Relaxed point defects in Al3InSb4 (Pmn21)

Each is one defect in a periodic cell, named by the atoms that it adds and removes. Nearby atoms may have rearranged, and its site needn't be the most stable one. Unless it was free, the lattice is the bulk crystal's, which may come from another functional.

One Sb vacancy (Al18In6Sb23, charge +3), relaxed in r2SCAN+rVV10:
47
Lattice="0 7.6172 -7.256 8.7998 0 -7.256 -8.7998 -7.6172 -7.256" pbc="T T T"
Sb -0.01 -1.312 -18.988
Al -0.439 1.051 -17.972
Sb -0.064 -6.281 -15.483
Sb -2.297 -2.567 -15.512
Sb 2.268 -2.485 -15.451
Sb -0.011 1.397 -15.417
Sb 6.497 5.045 -15.435
Sb -4.333 1.229 -15.298
Sb 4.417 1.266 -15.235
Al -2.226 -5.04 -14.574
Al -4.413 -1.322 -14.557
In -0.059 -1.268 -14.499
Al -2.205 2.602 -14.506
Al 2.213 2.574 -14.539
Sb -2.079 -4.954 -11.908
Sb -4.435 -1.436 -11.892
Sb 6.709 2.538 -11.856
Sb 2.144 2.578 -11.879
Sb 4.445 -1.427 -11.844
Sb -2.077 2.626 -11.85
Sb 4.402 6.224 -11.824
Sb -0.057 -1.247 -11.696
In -4.356 -6.361 -10.902
Al -6.628 -2.561 -10.864
Al 0.035 1.314 -10.874
In 4.41 1.272 -10.861
Al 6.573 5.021 -10.914
Al 2.197 5.052 -10.888
Al -2.225 -2.535 -10.828
Al 2.208 -2.059 -10.687
In -4.002 1.018 -10.711
Sb -2.278 -2.546 -8.19
Sb 0.018 1.4 -8.214
Sb 2.289 5.012 -8.226
Sb 2.276 -2.533 -8.13
Sb 4.397 1.255 -8.049
Al -6.578 -5.073 -7.882
Al -2.162 2.568 -7.252
In 0.014 6.311 -7.288
Al -4.383 -1.292 -7.237
Al 4.426 -1.264 -7.215
In -0.022 -1.214 -7.197
Al 2.218 2.549 -7.242
Sb 2.131 2.569 -4.568
Sb 0.003 -1.281 -4.402
Al -2.175 -2.538 -3.554
Al 0.003 1.258 -3.644

One Sb vacancy (Al18In6Sb23, charge -3), loosely relaxed in r2SCAN+rVV10:
47
Lattice="0 7.6172 -7.256 8.7998 0 -7.256 -8.7998 -7.6172 -7.256" pbc="T T T"
Sb -0.012 -1.117 -18.969
Al -0.013 1.481 -18.169
Sb 0.035 1.396 -15.516
Sb 6.529 4.982 -15.509
Sb 0.002 -6.201 -15.424
Sb -2.178 -2.467 -15.442
Sb 2.169 -2.466 -15.437
Sb -4.415 1.272 -15.282
Sb 4.409 1.261 -15.345
Al -2.205 -4.965 -14.49
Al -4.401 -1.319 -14.512
Al -2.165 2.526 -14.471
Al 2.233 2.575 -14.48
In -0.008 -1.094 -13.978
Sb 6.736 2.621 -11.882
Sb -2.118 -4.748 -11.805
Sb 2.044 -4.692 -11.816
Sb 4.49 -1.413 -11.816
Sb -4.492 -1.303 -11.826
Sb -1.904 2.23 -11.815
Sb 1.944 2.348 -11.831
Sb 4.408 6.276 -11.834
Al -0.054 -0.399 -11.221
In -4.47 1.435 -10.952
In -4.375 -6.239 -10.865
Al -6.676 -2.506 -10.865
Al -2.072 -2.102 -10.852
Al 2.022 -2.06 -10.863
In 4.407 1.312 -10.943
Al 2.221 4.9 -10.943
Al 6.63 5.13 -10.873
Sb 0.009 1.243 -8.517
Sb -2.305 -2.594 -8.184
Sb 2.294 -2.547 -8.191
Sb 2.301 4.973 -8.242
Sb 4.444 1.276 -8.068
Al 4.434 -1.293 -7.265
Al -2.102 2.448 -7.334
Al 2.122 2.441 -7.319
In 0.011 6.332 -7.286
Al -6.591 -4.954 -7.232
Al -4.414 -1.3 -7.244
In -0.019 -1.244 -7.182
Sb 2.069 2.59 -4.609
Sb 0.02 -1.324 -4.36
Al -2.135 -2.79 -3.689
Al -0.02 1.261 -3.587

One Sb vacancy (Al18In6Sb23, charge +1), relaxed in r2SCAN+rVV10:
47
Lattice="0 7.6172 -7.256 8.7998 0 -7.256 -8.7998 -7.6172 -7.256" pbc="T T T"
Sb -0.015 -1.348 -18.936
Al -0.016 1.258 -18.749
Sb 6.502 5.005 -15.467
Sb 0.017 -6.214 -15.448
Sb -2.18 -2.372 -15.424
Sb 2.105 -2.319 -15.413
Sb 4.481 1.109 -15.289
Sb -4.397 1.303 -15.3
Al -2.177 -4.949 -14.567
In -0.109 -0.365 -14.632
Al -4.43 -1.276 -14.52
Al -2.036 2.269 -14.495
Al 2.324 2.438 -14.439
Sb -2.2 -5.004 -11.883
Sb 2.194 -5.02 -11.861
Sb 4.364 6.203 -11.851
Sb -4.399 -1.426 -11.844
Sb 4.407 -1.44 -11.824
Sb -0.007 -1.217 -11.8
Sb -2.071 2.527 -11.828
Sb 2.08 2.532 -11.809
Sb 6.662 2.58 -11.785
In -4.434 -6.399 -10.861
Al -2.153 -2.521 -10.895
Al 2.143 -2.528 -10.91
In -4.363 1.202 -10.868
In 4.386 1.214 -10.868
Al 2.164 5.041 -10.885
Al -6.582 -2.544 -10.815
Al -0.015 1.228 -10.769
Al 6.534 5.074 -10.826
Sb -2.203 -2.817 -8.223
Sb 2.235 -2.703 -8.228
Sb 2.287 5.001 -8.212
Sb 0.002 1.337 -8.116
Sb 4.409 1.247 -8.045
Al -6.622 -4.878 -7.295
Al 4.385 -1.341 -7.26
In -0.001 6.336 -7.27
Al -4.354 -1.461 -7.242
In -0.027 -1.336 -7.206
Al -2.193 2.545 -7.196
Al 2.22 2.533 -7.205
Sb 2.11 2.589 -4.536
Sb -0.018 -1.265 -4.391
Al -2.196 -2.59 -3.623
Al -0.017 1.289 -3.607

One Sb vacancy (Al18In6Sb23, charge -1), relaxed in r2SCAN+rVV10:
47
Lattice="0 7.6172 -7.256 8.7998 0 -7.256 -8.7998 -7.6172 -7.256" pbc="T T T"
Sb 0.082 -0.932 -18.815
Al 0.435 1.933 -18.04
Sb 4.334 1.272 -15.612
Sb -2.257 -2.618 -15.494
Sb 6.546 5.033 -15.465
Sb 0.171 -6.238 -15.371
Sb -4.22 1.168 -15.406
Sb 0.09 1.396 -15.413
Al -2.073 -5.079 -14.487
Al -4.366 -1.355 -14.497
In 0.036 -1.31 -14.512
Al -2.12 2.57 -14.505
Al 2.299 2.518 -14.419
Sb 6.692 2.576 -11.856
Sb 4.383 6.211 -11.85
Sb -1.992 -4.941 -11.806
Sb 4.203 -1.585 -11.821
Sb -4.511 -1.221 -11.825
Sb -2.266 2.515 -11.833
Sb 2.093 2.547 -11.766
Sb 0.019 -1.333 -11.678
In -5.103 1.661 -11.682
In -4.316 -6.348 -10.949
Al -2.287 -2.414 -10.899
Al -0.075 1.237 -10.874
Al 2.157 5.054 -10.86
Al 6.653 5.152 -10.907
Al 1.91 -3.12 -10.81
Al -6.647 -2.523 -10.836
In 4.369 1.143 -10.838
Sb -2.323 -2.553 -8.217
Sb 2.272 -2.62 -8.176
Sb 0.005 1.372 -8.204
Sb 2.281 5.034 -8.197
Sb -6.475 -2.714 -8.117
Sb 4.482 1.245 -8.007
Al 4.411 -1.325 -7.27
Al -4.442 -1.223 -7.262
Al -2.279 2.496 -7.322
Al 2.237 2.541 -7.269
In -0.016 -1.279 -7.234
In 0.019 6.346 -7.129
Al -6.3 -5.223 -7.024
Sb 2.145 2.605 -4.591
Sb -0.04 -1.255 -4.402
Al -2.268 -2.583 -3.654
Al 0.032 1.303 -3.572

One Sb vacancy (Al18In6Sb23, charge -2, atomic moments summing to 0.4 μB), loosely relaxed in r2SCAN+rVV10:
47
Lattice="0 7.6172 -7.256 8.7998 0 -7.256 -8.7998 -7.6172 -7.256" pbc="T T T"
Sb -0.011 -1.15 -18.978
Al -0.006 1.439 -18.191
Sb 0.037 1.397 -15.545
Sb 6.527 4.99 -15.495
Sb 0.007 -6.195 -15.417
Sb -2.164 -2.455 -15.435
Sb 2.172 -2.461 -15.442
Sb -4.409 1.279 -15.282
Sb 4.413 1.278 -15.328
Al -2.193 -4.952 -14.491
Al -4.386 -1.31 -14.512
Al -2.149 2.527 -14.5
Al 2.212 2.582 -14.504
In 0.016 -1.069 -14.011
Sb 1.948 2.33 -11.851
Sb 6.726 2.608 -11.878
Sb -2.1 -4.761 -11.806
Sb 2.062 -4.732 -11.825
Sb 4.434 -1.429 -11.821
Sb -4.454 -1.308 -11.821
Sb -1.902 2.259 -11.836
Sb 4.389 6.248 -11.836
Al -0.075 -0.315 -11.27
In -4.378 -6.264 -10.863
Al -6.662 -2.514 -10.864
Al 1.988 -2.147 -10.859
In 4.41 1.281 -10.924
In -4.443 1.404 -10.924
Al 2.176 4.893 -10.922
Al 6.619 5.114 -10.868
Al -2.054 -2.15 -10.816
Sb 0.007 1.265 -8.529
Sb -2.298 -2.576 -8.162
Sb 2.274 -2.526 -8.187
Sb 2.306 4.979 -8.231
Sb 4.448 1.289 -8.059
Al 4.43 -1.279 -7.267
Al -2.098 2.461 -7.325
Al 2.126 2.45 -7.317
In 0.015 6.34 -7.292
Al -6.585 -4.951 -7.242
Al -4.426 -1.284 -7.25
In -0.022 -1.202 -7.167
Sb 2.082 2.59 -4.608
Sb -0.003 -1.305 -4.351
Al -2.151 -2.775 -3.663
Al -0.016 1.276 -3.573

One Al vacancy (Al17In6Sb24, charge -3), relaxed in r2SCAN+rVV10:
47
Lattice="0 7.6172 -7.256 8.7998 0 -7.256 -8.7998 -7.6172 -7.256" pbc="T T T"
Sb 0.013 -1.242 -18.924
Al 0.078 1.348 -18.14
Sb -2.257 -2.596 -15.451
Sb 0.007 1.37 -15.462
Sb 6.546 5.059 -15.479
Sb 0.176 -6.104 -15.383
Sb 4.398 1.265 -15.31
Sb -4.581 1.37 -15.202
Al -2.137 -5.134 -14.555
In 0.145 -1.331 -14.573
Al -2.258 2.47 -14.565
Al -4.329 -1.197 -14.546
Al 2.198 2.551 -14.503
Sb 2.079 -5.052 -12.126
Sb -2.106 -5.067 -11.853
Sb -4.396 -1.369 -11.851
Sb 4.374 -1.417 -11.87
Sb -2.146 2.548 -11.858
Sb 2.1 2.571 -11.827
Sb 6.686 2.571 -11.838
Sb 4.4 6.246 -11.824
Sb 0.024 -1.276 -11.702
Al 2.175 -2.692 -10.911
Al -2.199 -2.555 -10.915
In 4.391 1.229 -10.87
In -4.542 1.324 -10.899
Al -0.036 1.27 -10.889
Al 2.191 5.063 -10.86
Al 6.611 5.076 -10.865
Al -6.587 -2.537 -10.806
In -4.378 -6.335 -10.739
Sb -6.457 -2.842 -8.154
Sb -2.29 -2.594 -8.228
Sb 2.296 -2.581 -8.218
Sb -0.002 1.395 -8.211
Sb 2.314 5.071 -8.186
Sb 4.393 1.255 -8.041
Al -4.473 -1.322 -7.328
Al -2.215 2.563 -7.258
In 0.016 6.478 -7.261
In -0.01 -1.277 -7.248
Al 4.411 -1.299 -7.245
Al 2.206 2.58 -7.227
Sb 2.114 2.575 -4.567
Sb -0.002 -1.242 -4.414
Al -2.21 -2.57 -3.654
Al -0.021 1.303 -3.513

One Al vacancy (Al17In6Sb24, charge -2, atomic moments summing to 0.5 μB), loosely relaxed in r2SCAN+rVV10:
47
Lattice="0 7.6172 -7.256 8.7998 0 -7.256 -8.7998 -7.6172 -7.256" pbc="T T T"
Sb 0.015 -1.235 -18.914
Al 0.088 1.36 -18.142
Sb -2.304 -2.557 -15.457
Sb 0.027 1.319 -15.463
Sb 6.543 5.058 -15.466
Sb 0.146 -6.052 -15.394
Sb 4.39 1.216 -15.314
Sb -4.579 1.449 -15.226
Al -2.225 2.468 -14.55
Al -2.182 -5.107 -14.55
In 0.099 -1.378 -14.534
Al -4.392 -1.161 -14.523
Al 2.203 2.524 -14.489
Sb 2.082 -5.047 -12.152
Sb -2.107 -5.062 -11.856
Sb -4.39 -1.355 -11.841
Sb 4.385 -1.425 -11.846
Sb -2.139 2.545 -11.85
Sb 2.103 2.574 -11.821
Sb 6.678 2.575 -11.844
Sb 4.4 6.254 -11.82
Sb 0.04 -1.283 -11.686
Al 2.19 -2.701 -10.896
Al -6.582 -2.573 -10.875
Al -2.186 -2.554 -10.916
In 4.391 1.231 -10.873
In -4.541 1.343 -10.896
Al -0.028 1.269 -10.888
Al 2.194 5.069 -10.862
Al 6.607 5.077 -10.873
In -4.378 -6.327 -10.761
Sb -6.448 -2.822 -8.205
Sb -2.237 -2.611 -8.231
Sb 2.303 -2.608 -8.209
Sb -0.007 1.388 -8.215
Sb 2.293 5.092 -8.189
Sb 4.377 1.252 -8.047
Al -4.407 -1.382 -7.284
Al -2.22 2.548 -7.261
Al 2.194 2.586 -7.25
In 0.022 -1.272 -7.231
Al 4.405 -1.3 -7.241
In 0.009 6.5 -7.248
Sb 2.107 2.546 -4.596
Sb -0.001 -1.239 -4.402
Al -2.199 -2.575 -3.639
Al -0.034 1.308 -3.523

One In vacancy (Al18In5Sb24, charge -3), relaxed in r2SCAN+rVV10:
47
Lattice="0 7.6172 -7.256 8.7998 0 -7.256 -8.7998 -7.6172 -7.256" pbc="T T T"
Sb 0.005 -1.251 -18.919
Al 0.003 1.316 -18.046
Sb 6.524 5.059 -15.476
Sb 0.018 -6.209 -15.449
Sb 2.017 -2.412 -15.367
Sb 0.025 1.105 -15.387
Sb -2.01 -2.432 -15.344
Sb -4.387 1.245 -15.268
Sb 4.393 1.241 -15.304
Al -2.089 2.503 -14.581
Al 2.118 2.517 -14.581
Al -2.189 -4.951 -14.538
Al -4.287 -1.358 -14.53
Sb -0.019 -1.258 -11.989
Sb 2.103 -5.018 -11.86
Sb 4.369 -1.407 -11.858
Sb -2.094 2.563 -11.865
Sb 2.083 2.565 -11.87
Sb -2.104 -5.034 -11.837
Sb -4.39 -1.414 -11.833
Sb 6.68 2.598 -11.835
Sb 4.412 6.218 -11.818
Al -2.108 -2.496 -10.901
Al 2.072 -2.495 -10.915
Al -0.018 1.171 -10.912
In -4.416 1.266 -10.895
In 4.379 1.252 -10.89
Al 2.188 5.041 -10.883
In -4.391 -6.343 -10.838
Al -6.59 -2.54 -10.763
Al 6.603 5.07 -10.743
Sb -2.304 -2.59 -8.226
Sb 2.278 -2.571 -8.226
Sb -0.001 1.387 -8.222
Sb 2.314 5.046 -8.207
Sb 4.43 1.27 -8.046
Al -6.552 -4.938 -7.306
Al -4.49 -1.366 -7.312
Al -2.214 2.552 -7.265
Al 2.212 2.554 -7.251
In -0.025 -1.274 -7.247
Al 4.393 -1.291 -7.241
In 0.024 6.376 -7.213
Sb 2.116 2.594 -4.572
Sb -0.011 -1.255 -4.41
Al -2.228 -2.567 -3.643
Al -0.011 1.303 -3.608

One In vacancy (Al18In5Sb24, charge -2, atomic moments summing to 0.5 μB), loosely relaxed in r2SCAN+rVV10:
47
Lattice="0 7.6172 -7.256 8.7998 0 -7.256 -8.7998 -7.6172 -7.256" pbc="T T T"
Sb -0.011 -1.276 -18.95
Al 0.009 1.282 -18.108
Sb -0.017 -6.189 -15.453
Sb 6.518 5.052 -15.479
Sb 2.042 -2.346 -15.399
Sb 0.057 1.143 -15.432
Sb -2.018 -2.379 -15.343
Sb 4.442 1.227 -15.311
Sb -4.442 1.271 -15.277
Al -2.212 -4.924 -14.529
Al -4.325 -1.342 -14.526
Al -2.14 2.437 -14.531
Al 2.187 2.488 -14.543
Sb -0.021 -1.255 -12.02
Sb 2.093 2.559 -11.853
Sb -2.109 -5.031 -11.83
Sb 2.109 -5.013 -11.849
Sb -4.382 -1.408 -11.837
Sb 4.372 -1.41 -11.849
Sb -2.077 2.558 -11.842
Sb 6.68 2.599 -11.828
Sb 4.407 6.219 -11.817
Al -2.096 -2.495 -10.903
Al 2.073 -2.484 -10.915
Al 0 1.16 -10.901
In 4.39 1.25 -10.878
In -4.401 1.267 -10.897
Al 2.187 5.043 -10.886
In -4.397 -6.345 -10.847
Al -6.587 -2.521 -10.798
Al 6.591 5.068 -10.741
Sb -2.28 -2.657 -8.227
Sb 2.269 -2.597 -8.228
Sb 0.007 1.366 -8.216
Sb 2.303 5.037 -8.212
Sb 4.424 1.268 -8.038
Al -6.63 -4.91 -7.283
Al -4.452 -1.368 -7.291
Al -2.186 2.556 -7.255
In -0.029 -1.29 -7.23
Al 4.391 -1.301 -7.239
Al 2.207 2.549 -7.245
In 0.015 6.379 -7.24
Sb 2.116 2.602 -4.564
Sb -0.01 -1.25 -4.402
Al -2.221 -2.564 -3.641
Al -0.011 1.309 -3.609

One interstitial Sb atom (Al18In6Sb25, charge +1), relaxed in r2SCAN+rVV10:
49
Lattice="0 7.6172 -7.256 8.7998 0 -7.256 -8.7998 -7.6172 -7.256" pbc="T T T"
Sb -0.074 -1.314 -18.945
Al -0.245 1.202 -18.161
Sb 0.062 1.294 -15.539
Sb 6.47 5.01 -15.473
Sb -0.048 -6.248 -15.412
Sb -2.325 -2.611 -15.447
Sb 2.258 -2.608 -15.446
Sb -4.406 1.255 -15.229
Sb 4.383 1.254 -15.228
Al -2.084 2.616 -14.778
Al -4.419 -1.308 -14.488
In -0.036 -1.314 -14.494
Al 2.184 2.537 -14.453
Al -2.233 -5.077 -14.448
Sb -1.001 3.098 -12.311
Sb 6.689 2.571 -11.851
Sb 1.796 -5.07 -11.806
Sb -2.255 -4.985 -11.789
Sb 4.327 -1.464 -11.794
Sb -4.46 -1.331 -11.834
Sb 2.229 2.511 -11.772
Sb 4.377 6.238 -11.802
Sb -0.047 -1.243 -11.69
In -4.507 -6.336 -10.855
Al -6.639 -2.498 -10.853
Al -2.26 -2.468 -10.907
Al 2.19 5.039 -10.856
Al 6.544 5.033 -10.856
Al 2.053 -2.606 -10.813
Al 0.067 1.237 -10.797
In -4.709 1.232 -10.736
In 4.501 1.245 -10.743
Sb -2.302 -2.466 -8.272
Sb 2.237 -2.601 -8.153
Sb 0.001 1.375 -8.165
Sb 2.268 5.038 -8.192
Sb 4.386 1.225 -7.951
Al -2.201 2.535 -7.259
Al -6.654 -5.075 -7.2
Al -4.449 -1.315 -7.223
In -0.02 -1.261 -7.163
Al 4.366 -1.327 -7.217
Al 2.191 2.566 -7.229
In -0.038 6.317 -7.248
Sb -3.82 -4.422 -5.298
Sb 2.082 2.664 -4.568
Sb 0.072 -1.099 -4.35
Al -2.094 -2.442 -3.595
Al 0.008 1.419 -3.553

One interstitial Sb atom (Al18In6Sb25, charge +3), relaxed in r2SCAN+rVV10:
49
Lattice="0 7.6172 -7.256 8.7998 0 -7.256 -8.7998 -7.6172 -7.256" pbc="T T T"
Sb -0.038 -1.348 -18.988
Al -0.018 1.139 -18.171
Sb 0.009 -6.234 -15.479
Sb -2.333 -2.56 -15.496
Sb 6.496 5.043 -15.48
Sb 0.02 1.351 -15.421
Sb -4.411 1.254 -15.264
Sb 4.455 1.305 -15.304
Al -4.444 -1.29 -14.552
Al -2.152 -5.035 -14.545
In 0.007 -1.435 -14.523
Al -2.235 2.526 -14.481
Al 2.269 2.551 -14.474
Sb -4.568 -1.301 -11.903
Sb 4.551 -1.317 -11.887
Sb -2.152 -5.056 -11.834
Sb 2.113 -5.022 -11.843
Sb -2.11 2.568 -11.835
Sb 2.131 2.554 -11.832
Sb 6.723 2.576 -11.842
Sb 4.381 6.219 -11.828
Sb -0.024 -1.215 -11.685
Al -2.435 -2.471 -10.97
Al 2.369 -2.443 -10.982
Al -6.656 -2.59 -10.9
In 4.445 1.319 -10.858
Al 2.191 5.038 -10.897
Al 6.564 5.041 -10.902
In -4.465 -6.39 -10.814
In -4.39 1.302 -10.83
Al 0 1.346 -10.829
Sb 0 -3.699 -9.814
Sb -6.457 -2.586 -8.244
Sb -2.316 -2.576 -8.217
Sb 2.346 -2.552 -8.216
Sb 0.025 1.409 -8.191
Sb 2.268 5.033 -8.245
Sb 4.432 1.322 -8.044
Al -6.617 -5.057 -7.284
Al -4.453 -1.196 -7.252
Al 2.229 2.578 -7.253
In -0.003 6.354 -7.288
In 0.008 -1.198 -7.181
Al 4.503 -1.185 -7.214
Al -2.16 2.585 -7.233
Sb 2.129 2.568 -4.599
Sb 0.019 -1.26 -4.39
Al -2.146 -2.575 -3.615
Al 0.016 1.294 -3.627

One interstitial Sb atom (Al18In6Sb25, charge -1), relaxed in r2SCAN+rVV10:
49
Lattice="0 7.6172 -7.256 8.7998 0 -7.256 -8.7998 -7.6172 -7.256" pbc="T T T"
Sb -0.219 -1.497 -18.878
Al 0.037 1.057 -18.11
Sb 0.038 -6.259 -15.497
Sb 0.095 1.368 -15.477
Sb 6.521 5.037 -15.464
Sb -2.259 -2.623 -15.412
Sb -4.317 1.262 -15.295
Sb 4.476 1.251 -15.269
In 0.064 -1.298 -14.49
Al -2.113 2.548 -14.547
Al 2.269 2.544 -14.503
Al -2.127 -5.109 -14.438
Al -4.332 -1.285 -14.437
Sb 1.102 -4.164 -12.34
Sb -6.492 0.859 -12.229
Sb 4.419 -1.418 -11.876
Sb -2.101 2.614 -11.868
Sb -2.115 -5.298 -11.762
Sb -4.17 -1.605 -11.798
Sb 6.62 2.44 -11.841
Sb 2.148 2.559 -11.826
Sb 4.34 6.141 -11.8
Sb -0.034 -1.135 -11.639
Al -6.594 -2.465 -11.001
Al -2.011 -2.779 -10.867
In -4.479 -6.439 -10.843
Al 2.217 -2.411 -10.825
In -4.183 1.095 -10.798
In 4.374 1.172 -10.813
Al -0.014 1.385 -10.848
Al 6.436 4.85 -10.814
Al 2.161 5.021 -10.817
Sb -6.472 -2.546 -8.359
Sb -2.226 -2.578 -8.216
Sb 2.311 -2.581 -8.181
Sb 0.049 1.401 -8.18
Sb 2.323 5.049 -8.139
Sb 4.449 1.233 -7.995
Al -6.535 -5.039 -7.313
Al -4.382 -1.318 -7.299
In 0.029 -1.259 -7.213
Al 4.42 -1.32 -7.206
Al 2.26 2.547 -7.202
Al -2.158 2.557 -7.238
In 0.007 6.352 -7.178
Sb 2.093 2.573 -4.548
Sb -0.005 -1.284 -4.394
Al -2.218 -2.546 -3.609
Al -0.029 1.265 -3.626

One interstitial Sb atom (Al18In6Sb25, charge -3), relaxed in r2SCAN+rVV10:
49
Lattice="0 7.6172 -7.256 8.7998 0 -7.256 -8.7998 -7.6172 -7.256" pbc="T T T"
Sb -0.067 -1.262 -18.962
Al -0.067 1.252 -18.109
Sb -0.068 -6.2 -15.476
Sb -2.365 -2.558 -15.467
Sb -0.167 1.438 -15.468
Sb 6.434 4.982 -15.522
Sb 2.233 -2.545 -15.439
Sb -4.535 1.239 -15.407
Sb 4.269 1.298 -15.319
Al -2.254 -5.054 -14.483
Al -4.49 -1.274 -14.512
In -0.067 -1.212 -14.506
Al -2.455 2.609 -14.44
Al 2.072 2.555 -14.413
Sb -0.844 3.201 -12.329
Sb -3.876 2.831 -12.056
Sb -4.507 -1.295 -11.87
Sb 4.314 6.224 -11.892
Sb 2.022 -5.121 -11.824
Sb -2.13 -5.023 -11.825
Sb 4.326 -1.32 -11.76
Sb 6.778 2.656 -11.828
Sb -0.033 -1.28 -11.691
Sb 2.209 2.521 -11.728
In -4.439 -6.358 -10.942
Al 2.117 -2.623 -10.901
Al -6.631 -2.478 -10.858
Al -2.319 -2.495 -10.933
Al 2.087 5.08 -10.933
Al 6.523 5.109 -10.884
Al -0.144 1.212 -10.767
In 4.539 1.326 -10.842
In -2.95 0.73 -10.43
Sb -2.417 -2.52 -8.251
Sb 2.218 5.061 -8.252
Sb 2.159 -2.586 -8.2
Sb -0.028 1.394 -8.129
Sb 4.374 1.255 -8.021
Al 4.324 -1.327 -7.309
In -0.097 6.351 -7.296
Al -6.69 -5.036 -7.212
Al -4.474 -1.208 -7.179
Al -2.306 2.513 -7.217
Al 2.178 2.588 -7.248
In -0.116 -1.279 -7.149
Sb 2.152 2.693 -4.589
Sb -0.109 -1.122 -4.32
Al -2.362 -2.707 -3.685
Al 0.093 1.403 -3.624

One interstitial Sb atom (Al18In6Sb25, charge +2, atomic moments summing to 0.5 μB), relaxed in r2SCAN+rVV10:
49
Lattice="0 7.6172 -7.256 8.7998 0 -7.256 -8.7998 -7.6172 -7.256" pbc="T T T"
Sb -0.018 -1.334 -18.979
Al -0.099 1.179 -18.209
Sb -0.001 -6.225 -15.483
Sb -2.311 -2.554 -15.486
Sb 6.547 5.067 -15.476
Sb 0.017 1.364 -15.431
Sb -4.422 1.276 -15.265
Sb 4.438 1.316 -15.301
Al -2.204 -5.053 -14.589
In 0.025 -1.414 -14.511
Al -4.421 -1.274 -14.54
Al -2.235 2.547 -14.485
Al 2.259 2.602 -14.491
Sb -2.243 -5.112 -11.914
Sb -4.517 -1.329 -11.89
Sb 4.518 -1.346 -11.887
Sb 2.087 -5.012 -11.832
Sb -2.132 2.574 -11.831
Sb 2.106 2.556 -11.842
Sb 6.687 2.574 -11.844
Sb 4.408 6.212 -11.792
Sb -0.014 -1.229 -11.674
Al -2.385 -2.568 -10.981
Al -6.637 -2.588 -10.911
Al 2.359 -2.448 -10.867
In 4.407 1.292 -10.878
Al 2.199 5.036 -10.899
Al 6.591 5.042 -10.885
In -4.501 -6.396 -10.824
In -4.414 1.284 -10.836
Al -0.02 1.338 -10.836
Sb 0.007 -3.722 -9.822
Sb -6.448 -2.575 -8.251
Sb -2.3 -2.556 -8.221
Sb 0.012 1.407 -8.194
Sb 2.307 5.031 -8.243
Sb 2.453 -2.483 -8.145
Sb 4.404 1.292 -8.074
Al -6.629 -5.04 -7.275
Al -4.434 -1.197 -7.254
Al 2.224 2.57 -7.259
In 0.043 6.357 -7.284
In 0.065 -1.217 -7.205
Al 4.56 -1.185 -7.163
Al -2.168 2.597 -7.242
Sb 2.091 2.562 -4.606
Sb 0.022 -1.263 -4.402
Al -2.151 -2.561 -3.615
Al -0.015 1.29 -3.633

One interstitial Sb atom (Al18In6Sb25, charge -2, atomic moments summing to 0.5 μB), relaxed in r2SCAN+rVV10:
49
Lattice="0 7.6172 -7.256 8.7998 0 -7.256 -8.7998 -7.6172 -7.256" pbc="T T T"
Sb -0.06 -1.285 -18.955
Al -0.055 1.222 -18.103
Sb -0.084 -6.218 -15.475
Sb -2.355 -2.568 -15.459
Sb -0.183 1.433 -15.468
Sb 6.451 4.995 -15.505
Sb 2.228 -2.534 -15.445
Sb -4.558 1.227 -15.376
Sb 4.249 1.318 -15.307
Al -2.258 -5.06 -14.478
Al -4.477 -1.294 -14.499
In -0.072 -1.213 -14.5
Al -2.478 2.646 -14.512
Al 2.042 2.558 -14.406
Sb -0.885 3.168 -12.376
Sb -3.909 2.999 -12.072
Sb 2.012 -5.128 -11.859
Sb -4.492 -1.306 -11.861
Sb 4.342 6.216 -11.877
Sb -2.114 -5.047 -11.821
Sb 4.349 -1.353 -11.787
Sb 6.749 2.631 -11.824
Sb -0.039 -1.283 -11.684
Sb 2.17 2.493 -11.719
Al -2.308 -2.525 -10.953
In -4.427 -6.363 -10.923
Al 2.118 -2.632 -10.896
Al -6.628 -2.492 -10.862
Al 2.14 5.053 -10.91
Al 6.537 5.087 -10.871
Al -0.172 1.213 -10.764
In 4.511 1.301 -10.814
In -3.018 0.797 -10.447
Sb -2.412 -2.482 -8.276
Sb 2.177 -2.596 -8.202
Sb 2.227 5.051 -8.234
Sb -0.048 1.401 -8.127
Sb 4.363 1.251 -7.997
Al 4.331 -1.328 -7.293
In -0.078 6.346 -7.277
Al -6.716 -5.027 -7.241
In -0.095 -1.278 -7.185
Al -4.477 -1.196 -7.206
Al -2.318 2.518 -7.213
Al 2.166 2.58 -7.238
Sb 2.143 2.668 -4.578
Sb -0.018 -1.127 -4.357
Al -2.224 -2.594 -3.659
Al 0.067 1.398 -3.611

One interstitial Al atom (Al19In6Sb24, charge +3), loosely relaxed in r2SCAN+rVV10:
49
Lattice="0 7.6172 -7.256 8.7998 0 -7.256 -8.7998 -7.6172 -7.256" pbc="T T T"
Sb -0.046 -1.292 -18.904
Al -0.033 1.24 -18.137
Sb -2.303 -2.651 -15.462
Sb 0.018 1.434 -15.472
Sb 6.549 5.067 -15.479
Sb 0.011 -6.203 -15.416
Sb -4.285 1.209 -15.365
Sb 4.429 1.281 -15.278
Al -2.336 -5.17 -14.575
Al -4.378 -1.314 -14.49
In 0.009 -1.22 -14.548
Al 2.243 2.535 -14.471
Al -2.182 2.579 -14.504
Al 0.005 -3.86 -13.343
Sb 2.099 -5.074 -11.874
Sb -2.107 -4.995 -11.872
Sb -2.076 2.619 -11.856
Sb 4.404 6.201 -11.861
Sb 4.391 -1.413 -11.847
Sb -4.451 -1.34 -11.833
Sb 6.68 2.543 -11.847
Sb 2.151 2.612 -11.827
Sb -0.009 -1.252 -11.652
In -4.519 -6.414 -10.907
Al -6.637 -2.526 -10.862
Al 2.197 -2.547 -10.852
In 4.392 1.23 -10.884
Al 0.031 1.35 -10.885
Al 6.568 5.02 -10.888
Al 2.171 5.1 -10.876
Al -2.259 -2.476 -10.846
In -4.27 1.271 -10.816
Sb -6.459 -2.605 -8.192
Sb -2.25 -2.557 -8.205
Sb 2.252 -2.622 -8.203
Sb 0 1.392 -8.227
Sb 2.307 5.058 -8.22
Sb 4.303 1.172 -8.076
Al -6.446 -5.133 -7.317
Al 4.397 -1.365 -7.267
Al -2.17 2.58 -7.26
Al 2.185 2.573 -7.279
Al -4.362 -1.284 -7.238
In 0.026 -1.228 -7.211
In 0.034 6.335 -7.196
Sb 2.11 2.637 -4.612
Sb -0.001 -1.204 -4.39
Al -2.193 -2.518 -3.624
Al 0.006 1.345 -3.611
